Relaxed structures from a DFT study of Cu on Si's site at the C core of the basal 30° Shockley partial in SiC (P63mc)

They can include metastable forms and reference structures, such as a clean host or a free molecule. Learned potentials proposed many of the starting structures, and made any amorphous part.

The defect in the dipole's cell (C448CuSi447, net moment 1 μB), relaxed in r2SCAN:
896
Lattice="19.1785 -20.1684 -0.681 18.2296 20.1684 0.7312 0 0 12.3107" pbc="T T T"
Si 20.817 -2.2 0.13
C 15.359 -0.342 0.065
Si 11.84 0.234 0.075
C 17.27 -17.957 0.192
Si 20.834 -17.332 0.196
C 20.886 -15.441 0.249
C 20.897 -5.354 0.241
Si 19.105 -4.73 0.229
C 19.052 -2.835 0.156
C 24.432 -2.8 0.182
Si 15.485 -2.23 0.194
Si 26.208 -2.137 0.194
C 15.552 -15.435 0.286
Si 19.112 -14.809 0.26
C 19.14 -12.914 0.291
C 24.5 -12.925 0.312
Si 15.584 -12.29 0.327
Si 20.924 -12.289 0.291
C 15.593 -10.406 0.328
C 20.932 -10.398 0.302
Si 17.37 -9.775 0.304
Si 22.713 -9.761 0.322
C 17.364 -7.883 0.286
C 22.706 -7.86 0.316
Si 15.585 -7.268 0.303
Si 20.918 -7.244 0.283
C 15.567 -5.385 0.277
Si 13.786 -4.777 0.33
Si 24.473 -4.696 0.276
C 13.749 -2.895 0.306
C 13.805 -12.905 0.367
C 10.256 -10.392 0.433
C 26.287 -10.402 0.381
Si 12.037 -9.778 0.381
Si 28.07 -9.767 0.446
C 12.034 -7.897 0.365
Si 10.252 -7.293 0.43
Si 26.285 -7.21 0.389
C 10.247 -5.424 0.443
C 26.281 -5.299 0.356
Si 10.248 -2.352 0.399
C 28.066 -7.855 0.474
Si 8.476 -4.792 0.514
Si 29.896 -4.699 0.542
C 31.674 -5.351 0.595
C 8.48 -2.917 0.562
C 29.941 -2.801 0.603
Si 8.65 0.244 0.644
C 3.222 -2.843 0.672
Si 5.001 -2.22 0.661
Si 31.754 -2.192 0.69
C 5.076 -0.325 0.757
C 31.88 -0.297 0.837
Si 3.326 0.314 0.781
Si 35.422 0.321 0.839
Si 30.142 0.344 0.91
C 3.425 2.204 0.874
Si 7.047 2.791 0.938
C 8.842 2.115 0.989
C 30.202 2.242 1.025
Si 33.739 2.845 0.962
C 7.087 4.688 0.993
Si 5.301 5.34 0.963
Si 7.11 7.862 1.037
Si 28.479 2.971 1.142
Si 10.695 5.296 1.112
Si 32.017 5.374 1.071
C 10.688 7.211 1.117
C 12.492 4.675 1.24
C 28.49 4.827 1.164
Si 26.709 5.42 1.24
C 26.707 7.297 1.233
Si 12.471 7.849 1.194
Si 28.487 7.903 1.175
C 12.464 9.751 1.208
Si 24.926 10.399 1.232
C 24.93 12.281 1.231
Si 12.472 12.923 1.245
C 24.997 2.252 1.313
Si 12.516 2.775 1.33
C 17.862 4.723 1.346
C 23.181 4.753 1.319
Si 16.072 5.343 1.311
Si 21.403 5.372 1.337
C 16.05 7.241 1.272
C 21.383 7.264 1.306
Si 17.826 7.874 1.297
Si 23.153 7.897 1.284
C 17.817 9.764 1.289
C 23.149 9.777 1.268
Si 14.248 10.388 1.256
Si 19.596 10.398 1.292
C 14.253 12.29 1.279
C 19.604 12.292 1.302
Si 17.828 12.914 1.309
Si 23.16 12.909 1.276
C 17.854 14.805 1.341
C 23.176 14.793 1.309
Si 16.082 15.438 1.339
Si 21.412 15.432 1.343
Si 25.072 0.353 1.433
C 14.333 2.182 1.407
C 19.701 2.215 1.419
Si 17.911 2.833 1.413
Si 23.222 2.865 1.367
C 16.134 17.334 1.401
Si 17.924 17.964 1.42
C 23.341 -0.297 1.521
Si 19.799 0.32 1.523
C 18.004 19.859 1.498
C 18.047 -0.324 1.558
Si 14.441 0.29 1.593
C 19.931 -17.959 1.721
Si 18.166 -17.329 1.74
C 16.394 -2.85 1.733
C 21.73 -2.823 1.691
Si 18.148 -2.212 1.682
Si 23.5 -2.181 1.686
C 12.662 -0.363 1.711
C 18.214 -15.44 1.794
Si 16.446 -14.806 1.825
Si 21.791 -14.814 1.797
C 21.817 -12.915 1.828
Si 18.251 -12.291 1.836
Si 23.605 -12.292 1.849
C 18.26 -10.403 1.841
Si 20.038 -9.768 1.838
C 20.031 -7.872 1.824
Si 18.249 -7.254 1.818
C 18.227 -5.367 1.781
C 23.582 -5.334 1.817
Si 16.443 -4.743 1.796
Si 21.782 -4.718 1.774
C 27.207 -2.72 1.814
Si 12.831 -2.245 1.829
C 16.47 -12.914 1.857
Si 12.923 -12.277 1.917
C 12.928 -10.4 1.912
C 23.609 -10.395 1.867
Si 14.703 -9.775 1.871
Si 25.393 -9.758 1.91
C 14.696 -7.886 1.852
C 25.387 -7.847 1.917
Si 12.915 -7.275 1.894
Si 23.597 -7.229 1.859
C 12.896 -5.393 1.883
Si 27.191 -4.654 1.902
Si 9.364 -9.777 1.982
C 9.362 -7.903 1.975
Si 7.589 -7.279 2.033
Si 28.965 -7.223 2.03
C 28.976 -5.317 2.049
Si 11.118 -4.774 1.967
C 11.075 -2.856 1.991
C 7.597 -5.404 2.062
Si 5.838 -4.751 2.117
Si 7.661 -2.262 2.141
Si 29.052 -2.159 2.143
Si 32.582 -4.722 2.159
C 5.874 -2.857 2.178
C 32.633 -2.825 2.228
Si 2.35 -2.208 2.222
C 7.81 -0.369 2.227
Si 34.433 -2.201 2.268
C 2.422 -0.313 2.299
Si 0.668 0.319 2.319
Si 6.019 0.289 2.292
Si 27.635 0.55 2.346
C 34.522 -0.306 2.367
Si 32.763 0.329 2.403
C 6.122 2.177 2.445
Si 4.341 2.822 2.43
C 29.274 -0.293 2.455
C 32.845 2.219 2.496
C 4.392 4.715 2.486
Si 9.778 2.729 2.613
Si 31.092 2.861 2.566
C 9.788 4.647 2.618
C 31.125 4.75 2.615
Si 7.999 5.312 2.555
C 8.006 7.224 2.581
Si 9.791 7.851 2.646
C 27.619 2.368 2.704
Si 29.369 5.418 2.695
C 13.374 7.23 2.747
C 29.376 7.295 2.706
C 9.786 9.757 2.674
Si 11.569 10.392 2.739
Si 25.85 2.918 2.823
C 25.826 4.791 2.797
Si 13.393 5.327 2.779
Si 24.053 5.397 2.842
C 18.72 7.254 2.842
C 24.042 7.282 2.82
Si 15.153 7.864 2.8
Si 20.492 7.884 2.842
Si 25.816 7.903 2.779
C 15.144 9.758 2.8
C 20.486 9.77 2.829
C 25.814 9.777 2.763
Si 16.925 10.394 2.826
Si 22.262 10.403 2.812
C 11.569 12.3 2.768
C 16.932 12.291 2.842
C 22.269 12.291 2.817
Si 15.153 12.915 2.829
Si 20.496 12.915 2.842
C 11.603 2.133 2.876
C 22.354 2.23 2.925
Si 15.237 2.822 2.932
Si 20.574 2.847 2.944
C 15.189 4.712 2.851
C 20.526 4.736 2.886
Si 18.743 5.36 2.879
C 15.179 14.807 2.862
C 20.518 14.802 2.875
Si 18.751 15.436 2.891
C 18.797 17.33 2.949
C 26.053 -0.247 2.987
Si 22.444 0.335 3.039
C 17.036 2.205 2.963
C 15.406 -0.337 3.118
C 20.697 -0.312 3.082
Si 17.149 0.309 3.077
C 19.05 -2.834 3.235
Si 20.814 -2.199 3.209
C 17.27 -17.957 3.27
Si 20.835 -17.332 3.272
C 20.886 -15.441 3.326
Si 19.112 -14.809 3.337
C 20.896 -5.353 3.32
Si 19.105 -4.729 3.308
C 13.747 -2.872 3.35
C 24.448 -2.787 3.259
Si 15.494 -2.224 3.26
Si 26.236 -2.117 3.278
Si 11.792 0.253 3.297
C 15.552 -15.435 3.363
C 13.806 -12.905 3.444
C 19.14 -12.914 3.369
C 24.498 -12.921 3.389
Si 15.585 -12.289 3.403
Si 20.924 -12.289 3.368
C 15.593 -10.405 3.403
C 20.931 -10.398 3.38
Si 17.369 -9.773 3.381
Si 22.713 -9.762 3.4
C 12.033 -7.896 3.444
C 17.363 -7.881 3.362
C 22.705 -7.862 3.394
Si 15.584 -7.263 3.38
Si 20.918 -7.244 3.361
C 15.565 -5.379 3.351
C 26.283 -5.298 3.432
Si 13.786 -4.762 3.397
Si 24.479 -4.689 3.353
C 10.256 -10.391 3.512
C 26.287 -10.401 3.458
Si 12.037 -9.777 3.458
Si 28.07 -9.766 3.523
Si 10.253 -7.29 3.499
Si 26.285 -7.21 3.466
C 10.249 -5.421 3.513
C 28.067 -7.854 3.551
Si 8.478 -4.792 3.6
Si 29.894 -4.7 3.624
Si 10.232 -2.32 3.624
C 31.673 -5.351 3.673
C 8.476 -2.918 3.667
C 3.222 -2.843 3.745
C 29.936 -2.803 3.693
Si 5 -2.22 3.733
Si 31.749 -2.187 3.774
C 5.08 -0.325 3.806
Si 3.328 0.313 3.842
C 31.861 -0.294 3.933
Si 8.593 0.263 3.859
Si 35.424 0.321 3.917
C 3.425 2.204 3.949
Si 30.102 0.352 4.005
Si 7.033 2.806 4.021
Si 33.739 2.845 4.039
Si 5.297 5.346 4.041
C 8.809 2.141 4.08
C 30.204 2.24 4.109
C 7.08 4.698 4.071
Si 32.018 5.374 4.148
Si 7.109 7.863 4.114
C 10.22 -0.505 4.17
Si 28.474 2.927 4.228
C 28.485 4.802 4.245
Si 10.698 5.301 4.185
C 10.689 7.215 4.192
C 12.502 4.693 4.309
Si 26.711 5.415 4.319
C 26.708 7.294 4.311
Si 12.472 7.855 4.271
Si 28.486 7.905 4.254
C 12.464 9.755 4.286
C 23.149 9.777 4.346
Si 14.249 10.39 4.334
Si 24.926 10.4 4.31
C 24.929 12.281 4.31
Si 12.472 12.923 4.323
C 24.996 2.262 4.387
Si 12.538 2.802 4.397
Si 23.222 2.866 4.442
C 17.864 4.726 4.425
C 23.18 4.754 4.396
Si 16.076 5.35 4.39
Si 21.402 5.373 4.414
C 16.051 7.247 4.35
C 21.382 7.265 4.383
Si 17.827 7.876 4.375
Si 23.152 7.897 4.361
C 17.818 9.765 4.367
Si 19.597 10.399 4.37
C 14.254 12.291 4.357
C 19.605 12.293 4.38
Si 17.828 12.915 4.387
Si 23.159 12.909 4.353
C 17.854 14.805 4.42
C 23.175 14.793 4.384
Si 16.083 15.438 4.417
Si 21.411 15.432 4.419
Si 25.111 0.37 4.494
C 14.358 2.195 4.476
C 19.704 2.216 4.498
Si 17.916 2.836 4.492
C 16.135 17.333 4.479
Si 17.925 17.964 4.499
C 18.049 -0.32 4.641
C 23.361 -0.288 4.582
Si 14.542 0.3 4.648
Si 19.8 0.32 4.605
C 18.006 19.859 4.578
C 12.852 -0.363 4.738
C 19.934 -17.96 4.799
Si 18.167 -17.33 4.818
C 16.386 -2.843 4.812
C 21.733 -2.819 4.767
Si 18.145 -2.208 4.761
Si 23.505 -2.173 4.758
C 18.215 -15.44 4.872
Si 16.446 -14.806 4.903
Si 21.787 -14.81 4.875
C 16.47 -12.913 4.934
C 21.816 -12.913 4.906
Si 18.251 -12.29 4.913
Si 23.604 -12.291 4.927
C 18.259 -10.402 4.919
C 23.609 -10.394 4.945
Si 14.707 -9.778 4.948
Si 20.038 -9.768 4.916
C 14.706 -7.894 4.929
C 20.029 -7.872 4.902
Si 18.246 -7.253 4.895
Si 23.598 -7.229 4.935
C 18.223 -5.364 4.859
C 23.583 -5.334 4.892
Si 16.438 -4.737 4.875
Si 21.784 -4.716 4.85
C 27.198 -2.731 4.895
Si 12.878 -2.253 4.895
Si 12.924 -12.275 4.994
C 12.929 -10.398 4.989
Si 25.393 -9.757 4.988
C 25.388 -7.845 4.995
Si 12.931 -7.285 4.97
C 12.929 -5.416 4.958
Si 11.156 -4.834 5.036
Si 27.189 -4.657 4.98
C 11.172 -3.004 5.048
Si 9.366 -9.771 5.061
C 9.365 -7.89 5.054
Si 7.589 -7.277 5.112
Si 28.965 -7.225 5.109
C 7.593 -5.403 5.141
C 28.973 -5.321 5.128
Si 5.831 -4.754 5.195
Si 32.584 -4.724 5.236
Si 7.607 -2.248 5.218
Si 29.023 -2.148 5.222
C 5.848 -2.867 5.256
C 32.638 -2.828 5.303
Si 2.358 -2.208 5.301
Si 34.435 -2.201 5.344
C 7.619 -0.354 5.317
C 2.442 -0.312 5.378
C 34.528 -0.306 5.442
Si 0.677 0.318 5.398
Si 5.932 0.306 5.379
C 29.162 -0.262 5.515
Si 32.774 0.33 5.472
C 6.097 2.192 5.523
Si 4.331 2.834 5.509
C 32.848 2.22 5.574
Si 31.096 2.863 5.641
C 4.386 4.723 5.564
Si 8 5.315 5.63
Si 9.798 2.748 5.672
C 9.794 4.659 5.691
C 31.126 4.751 5.692
C 8.006 7.226 5.658
Si 9.791 7.853 5.723
C 27.59 2.372 5.778
Si 29.371 5.42 5.764
C 13.374 7.236 5.825
C 29.377 7.296 5.781
C 9.786 9.758 5.752
C 25.816 9.78 5.841
Si 11.569 10.393 5.817
C 11.569 12.301 5.846
C 10.257 -0.502 5.909
C 11.638 2.167 5.917
Si 25.836 2.928 5.898
C 15.191 4.72 5.93
C 25.82 4.798 5.877
Si 13.395 5.336 5.857
Si 24.049 5.4 5.92
C 18.72 7.255 5.921
C 24.041 7.285 5.898
Si 15.154 7.867 5.878
Si 20.493 7.884 5.92
Si 25.817 7.904 5.856
C 15.144 9.76 5.879
C 20.486 9.771 5.907
Si 16.926 10.394 5.903
Si 22.262 10.403 5.89
C 16.933 12.291 5.92
C 22.27 12.293 5.895
Si 15.154 12.915 5.907
Si 20.497 12.916 5.921
C 15.18 14.807 5.94
C 25.946 -0.284 6.044
C 17.04 2.21 6.043
C 22.359 2.23 6.003
Si 15.24 2.832 6.01
Si 20.577 2.847 6.023
C 20.527 4.736 5.965
Si 18.744 5.361 5.958
C 20.52 14.803 5.954
Si 18.752 15.437 5.969
C 18.801 17.332 6.028
Si 22.456 0.336 6.11
Si 27.589 0.554 6.14
C 15.421 -0.323 6.217
C 20.706 -0.31 6.16
Si 11.887 0.287 6.193
Si 17.158 0.315 6.169
C 17.27 -17.957 6.348
C 19.052 -2.833 6.312
C 24.431 -2.799 6.338
Si 15.496 -2.211 6.349
Si 20.817 -2.198 6.285
Si 26.208 -2.137 6.35
Si 20.835 -17.332 6.352
C 15.552 -15.435 6.442
C 20.886 -15.442 6.404
Si 19.112 -14.809 6.416
C 19.14 -12.914 6.447
Si 20.924 -12.289 6.446
C 17.361 -7.879 6.441
Si 20.918 -7.243 6.438
C 15.562 -5.373 6.432
C 20.897 -5.353 6.397
Si 19.106 -4.728 6.385
Si 24.473 -4.695 6.432
C 13.745 -2.848 6.448
C 13.805 -12.905 6.522
C 24.499 -12.923 6.467
Si 15.584 -12.289 6.482
C 15.592 -10.404 6.483
C 20.932 -10.397 6.458
C 26.287 -10.4 6.536
Si 12.036 -9.774 6.537
Si 17.369 -9.772 6.459
Si 22.713 -9.761 6.477
C 12.033 -7.892 6.52
C 22.706 -7.86 6.471
Si 15.582 -7.259 6.458
Si 26.285 -7.21 6.545
C 26.28 -5.298 6.512
Si 13.782 -4.746 6.48
Si 10.258 -2.3 6.517
C 10.257 -10.391 6.588
Si 28.07 -9.766 6.602
C 28.066 -7.854 6.629
Si 10.255 -7.281 6.585
C 10.253 -5.405 6.596
Si 8.484 -4.778 6.666
Si 29.895 -4.699 6.697
C 8.496 -2.898 6.711
C 31.674 -5.351 6.751
C 3.226 -2.842 6.83
C 29.94 -2.801 6.758
Si 5.006 -2.219 6.819
Si 31.754 -2.192 6.845
Si 8.681 0.257 6.76
C 5.085 -0.324 6.919
Si 3.332 0.314 6.941
C 31.88 -0.297 6.992
Si 35.422 0.321 6.995
C 3.426 2.204 7.03
Si 30.142 0.344 7.065
C 8.837 2.127 7.128
Si 7.045 2.794 7.085
Si 33.739 2.845 7.117
C 7.085 4.691 7.146
Si 5.3 5.342 7.117
C 30.202 2.242 7.181
Si 32.017 5.374 7.226
Si 7.109 7.864 7.191
Si 28.479 2.971 7.297
C 28.49 4.827 7.319
Si 10.696 5.304 7.264
C 10.688 7.217 7.271
Si 28.487 7.904 7.331
C 12.499 4.704 7.383
Si 26.709 5.42 7.396
C 16.051 7.246 7.43
C 26.708 7.297 7.389
Si 12.472 7.853 7.351
Si 23.153 7.897 7.439
C 12.464 9.754 7.365
C 17.818 9.765 7.445
C 23.149 9.777 7.424
Si 14.249 10.39 7.412
Si 19.596 10.399 7.447
Si 24.926 10.4 7.388
C 14.253 12.291 7.435
C 24.93 12.283 7.389
Si 12.473 12.923 7.401
Si 23.16 12.911 7.433
C 14.348 2.209 7.55
C 24.997 2.253 7.469
Si 12.524 2.808 7.459
Si 23.221 2.865 7.524
C 17.863 4.727 7.505
C 23.181 4.753 7.475
Si 16.075 5.35 7.471
Si 21.402 5.373 7.493
C 21.383 7.265 7.462
Si 17.827 7.876 7.454
C 19.604 12.293 7.458
Si 17.828 12.915 7.464
C 17.854 14.805 7.497
C 23.178 14.795 7.467
Si 16.082 15.438 7.495
Si 21.413 15.433 7.499
Si 25.072 0.353 7.59
C 19.704 2.216 7.577
Si 17.915 2.838 7.572
C 16.134 17.334 7.557
Si 17.924 17.964 7.576
C 18.058 -0.32 7.723
C 23.341 -0.297 7.678
Si 14.479 0.32 7.718
Si 19.805 0.321 7.685
C 18.004 19.859 7.654
C 21.729 -2.822 7.848
Si 18.15 -2.209 7.839
Si 23.5 -2.181 7.842
C 12.744 -0.305 7.77
C 19.931 -17.959 7.877
Si 18.167 -17.329 7.895
C 18.215 -15.44 7.949
C 18.226 -5.365 7.936
Si 21.782 -4.717 7.929
C 16.395 -2.846 7.889
Si 16.446 -14.806 7.98
Si 21.791 -14.814 7.952
C 16.471 -12.914 8.011
C 21.818 -12.915 7.983
Si 18.251 -12.29 7.991
Si 23.605 -12.291 8.004
C 18.26 -10.402 7.996
C 23.609 -10.394 8.022
Si 14.702 -9.771 8.025
Si 20.038 -9.767 7.993
C 14.694 -7.88 8.006
C 20.031 -7.872 7.979
Si 12.913 -7.264 8.045
Si 18.248 -7.253 7.973
Si 23.597 -7.229 8.014
C 12.894 -5.376 8.032
C 23.582 -5.334 7.973
Si 16.443 -4.738 7.951
C 27.207 -2.721 7.969
Si 12.834 -2.185 7.992
Si 12.924 -12.276 8.072
C 12.928 -10.398 8.066
Si 9.364 -9.774 8.136
Si 25.393 -9.758 8.066
C 9.363 -7.898 8.127
C 25.387 -7.846 8.073
Si 11.119 -4.742 8.119
Si 27.191 -4.654 8.057
C 11.075 -2.797 8.14
Si 7.592 -7.272 8.188
Si 28.966 -7.223 8.186
C 7.604 -5.393 8.216
C 28.976 -5.318 8.204
Si 5.844 -4.745 8.272
Si 32.582 -4.723 8.314
C 5.89 -2.849 8.334
Si 7.684 -2.249 8.294
Si 29.052 -2.159 8.298
C 32.633 -2.825 8.383
Si 2.352 -2.207 8.378
Si 34.433 -2.201 8.423
C 7.866 -0.357 8.382
Si 6.043 0.292 8.448
C 2.423 -0.312 8.455
C 34.522 -0.306 8.522
Si 0.669 0.319 8.475
Si 27.635 0.55 8.502
C 29.274 -0.293 8.61
Si 32.763 0.329 8.558
C 6.129 2.179 8.599
Si 4.344 2.822 8.585
C 4.393 4.715 8.641
C 32.845 2.219 8.651
Si 9.765 2.733 8.737
Si 31.092 2.861 8.722
Si 7.994 5.317 8.708
C 8.004 7.228 8.735
C 9.781 4.658 8.767
C 31.125 4.75 8.771
Si 9.79 7.851 8.802
C 9.786 9.756 8.83
C 27.619 2.368 8.86
Si 13.389 5.323 8.938
Si 29.369 5.418 8.85
C 13.372 7.228 8.906
C 29.376 7.295 8.861
Si 25.817 7.904 8.934
C 25.815 9.778 8.918
Si 11.569 10.392 8.895
C 11.569 12.3 8.924
C 11.578 2.203 8.952
Si 25.851 2.918 8.978
C 15.187 4.713 9.011
C 20.525 4.736 9.043
C 25.826 4.791 8.952
Si 18.743 5.36 9.037
Si 24.053 5.397 8.998
C 18.72 7.255 9
C 24.042 7.282 8.976
Si 15.152 7.864 8.958
Si 20.492 7.884 8.998
C 15.143 9.758 8.957
C 20.486 9.771 8.985
Si 16.925 10.393 8.981
Si 22.262 10.403 8.967
C 16.932 12.291 8.998
C 22.268 12.292 8.972
Si 15.153 12.915 8.984
Si 20.496 12.915 8.998
C 15.179 14.807 9.018
C 20.519 14.803 9.031
Si 18.751 15.436 9.046
C 26.053 -0.247 9.143
C 17.031 2.205 9.12
C 22.354 2.23 9.082
Si 15.231 2.823 9.086
Si 20.574 2.847 9.102
C 18.798 17.33 9.105
C 20.697 -0.311 9.243
Si 17.142 0.309 9.237
Si 22.444 0.335 9.198
C 15.395 -0.338 9.27
C 17.27 -17.957 9.425
Si 20.836 -17.332 9.427
C 19.05 -2.834 9.393
C 24.448 -2.787 9.414
Si 15.489 -2.225 9.415
Si 20.814 -2.199 9.366
Si 26.236 -2.117 9.433
Cu 11.721 0.201 9.426
C 15.552 -15.435 9.518
C 20.887 -15.442 9.481
Si 19.113 -14.809 9.493
C 19.14 -12.914 9.524
C 24.497 -12.921 9.545
Si 20.924 -12.289 9.524
C 20.932 -10.398 9.535
Si 17.369 -9.773 9.536
C 17.363 -7.881 9.517
C 22.705 -7.862 9.549
Si 15.583 -7.263 9.535
Si 20.918 -7.244 9.517
C 15.564 -5.379 9.505
C 20.896 -5.354 9.476
Si 13.785 -4.761 9.546
Si 19.105 -4.729 9.464
Si 24.479 -4.689 9.509
C 13.742 -2.872 9.503
C 13.806 -12.905 9.599
Si 15.585 -12.289 9.558
C 15.593 -10.405 9.557
C 26.287 -10.401 9.614
Si 12.037 -9.776 9.612
Si 22.713 -9.762 9.555
C 12.034 -7.894 9.595
Si 10.254 -7.287 9.649
Si 26.285 -7.21 9.621
C 26.283 -5.299 9.588
C 10.256 -10.39 9.666
Si 28.07 -9.767 9.679
C 28.067 -7.855 9.706
C 10.252 -5.415 9.661
C 31.673 -5.351 9.829
Si 8.485 -4.783 9.757
Si 29.894 -4.7 9.78
C 8.492 -2.901 9.828
C 29.936 -2.803 9.848
Si 10.261 -2.3 9.81
C 3.226 -2.842 9.9
Si 5.007 -2.218 9.886
Si 31.749 -2.187 9.93
C 5.09 -0.323 9.957
Si 3.333 0.314 9.994
Si 8.622 0.297 10.034
C 31.86 -0.293 10.089
Si 35.424 0.321 10.072
C 3.429 2.204 10.104
Si 30.102 0.352 10.16
C 8.816 2.159 10.231
Si 7.034 2.811 10.175
Si 33.739 2.845 10.194
C 7.079 4.701 10.227
Si 5.297 5.347 10.196
C 30.204 2.24 10.265
Si 10.694 5.291 10.339
Si 32.018 5.374 10.303
C 10.688 7.209 10.348
Si 7.109 7.863 10.27
Si 28.474 2.927 10.384
C 28.485 4.802 10.4
Si 12.47 7.849 10.429
Si 28.487 7.906 10.408
C 12.463 9.751 10.443
C 24.997 2.262 10.543
Si 12.511 2.74 10.534
C 12.49 4.662 10.459
Si 16.071 5.345 10.549
Si 26.711 5.415 10.474
C 16.05 7.242 10.508
C 21.383 7.265 10.539
C 26.709 7.295 10.466
Si 17.826 7.874 10.531
Si 23.153 7.897 10.516
C 17.817 9.764 10.522
C 23.15 9.777 10.501
Si 14.247 10.388 10.49
Si 19.596 10.399 10.525
Si 24.927 10.401 10.464
C 14.253 12.29 10.513
C 19.604 12.292 10.535
C 24.93 12.283 10.463
Si 12.472 12.922 10.478
Si 17.828 12.914 10.542
Si 23.16 12.911 10.507
C 23.178 14.796 10.538
C 10.208 -0.522 10.558
C 14.334 2.169 10.623
Si 17.909 2.833 10.65
Si 23.222 2.866 10.598
C 17.861 4.723 10.583
C 23.181 4.754 10.551
Si 21.403 5.373 10.57
C 17.854 14.804 10.575
Si 16.082 15.438 10.572
Si 21.413 15.433 10.574
C 16.135 17.333 10.634
C 23.362 -0.289 10.738
Si 25.112 0.37 10.65
C 19.699 2.214 10.655
Si 17.924 17.964 10.653
C 18.005 19.859 10.732
C 18.035 -0.323 10.802
Si 14.477 0.278 10.769
Si 19.792 0.319 10.763
C 21.734 -2.82 10.922
Si 18.141 -2.212 10.917
Si 23.505 -2.174 10.914
C 19.934 -17.96 10.954
Si 18.167 -17.33 10.972
C 18.215 -15.44 11.027
Si 21.788 -14.81 11.031
C 18.223 -5.366 11.014
C 23.583 -5.334 11.047
Si 16.437 -4.742 11.03
Si 21.784 -4.716 11.006
C 16.382 -2.847 10.968
C 12.807 -0.475 10.983
Si 16.446 -14.806 11.058
C 16.47 -12.913 11.089
C 21.816 -12.913 11.061
Si 12.924 -12.276 11.149
Si 18.251 -12.291 11.068
Si 23.604 -12.292 11.083
C 12.928 -10.398 11.143
C 18.259 -10.403 11.073
C 23.609 -10.395 11.101
Si 14.708 -9.78 11.103
Si 20.038 -9.768 11.071
Si 25.393 -9.758 11.144
C 14.707 -7.898 11.084
C 20.03 -7.872 11.057
Si 12.932 -7.292 11.123
Si 18.246 -7.254 11.051
Si 23.598 -7.229 11.09
C 12.93 -5.426 11.111
Si 27.189 -4.657 11.135
C 27.198 -2.731 11.05
Si 12.872 -2.321 11.072
Si 9.366 -9.772 11.214
C 9.366 -7.891 11.204
C 25.388 -7.846 11.15
Si 11.152 -4.855 11.196
C 11.164 -3.034 11.225
Si 7.59 -7.277 11.264
Si 28.965 -7.225 11.264
C 7.593 -5.403 11.292
C 28.973 -5.321 11.283
Si 5.832 -4.753 11.349
Si 32.584 -4.724 11.391
C 5.85 -2.866 11.411
Si 7.61 -2.247 11.377
Si 29.023 -2.148 11.377
C 32.638 -2.828 11.458
Si 2.357 -2.208 11.454
Si 34.435 -2.201 11.499
C 2.441 -0.312 11.529
C 7.624 -0.349 11.476
Si 5.932 0.309 11.531
C 34.528 -0.307 11.597
Si 0.677 0.318 11.551
Si 32.774 0.33 11.627
C 29.162 -0.263 11.671
C 6.102 2.193 11.679
C 32.848 2.22 11.729
Si 4.332 2.834 11.665
C 4.386 4.723 11.72
Si 9.797 2.739 11.837
Si 31.096 2.863 11.796
C 31.126 4.751 11.847
Si 8.001 5.312 11.788
C 8.006 7.223 11.814
C 27.59 2.372 11.933
C 9.794 4.651 11.851
Si 29.371 5.42 11.919
C 29.377 7.296 11.935
Si 9.792 7.848 11.879
C 9.786 9.755 11.907
C 25.821 4.798 12.032
Si 13.384 5.308 12.013
C 13.369 7.218 11.981
Si 15.15 7.86 12.034
Si 25.817 7.904 12.011
C 15.141 9.755 12.034
C 25.816 9.779 11.995
Si 11.569 10.391 11.973
Si 22.262 10.403 12.044
C 11.569 12.299 12.002
C 22.27 12.293 12.049
C 11.625 2.125 12.09
Si 25.836 2.928 12.053
C 15.182 4.701 12.085
C 20.527 4.735 12.12
Si 18.744 5.359 12.113
Si 24.05 5.401 12.075
C 18.72 7.254 12.076
C 24.041 7.285 12.053
Si 20.493 7.884 12.075
C 20.486 9.771 12.062
Si 16.924 10.392 12.059
C 16.932 12.289 12.075
Si 15.153 12.914 12.062
Si 20.497 12.916 12.075
C 15.18 14.806 12.095
C 20.52 14.803 12.108
Si 18.752 15.437 12.123
C 10.211 -0.552 12.169
C 25.947 -0.285 12.199
C 17.023 2.2 12.198
C 22.357 2.23 12.158
Si 15.219 2.807 12.164
Si 20.575 2.846 12.178
C 18.801 17.332 12.182
C 20.704 -0.312 12.314
Si 17.124 0.307 12.321
Si 22.455 0.335 12.264
Si 27.589 0.554 12.295
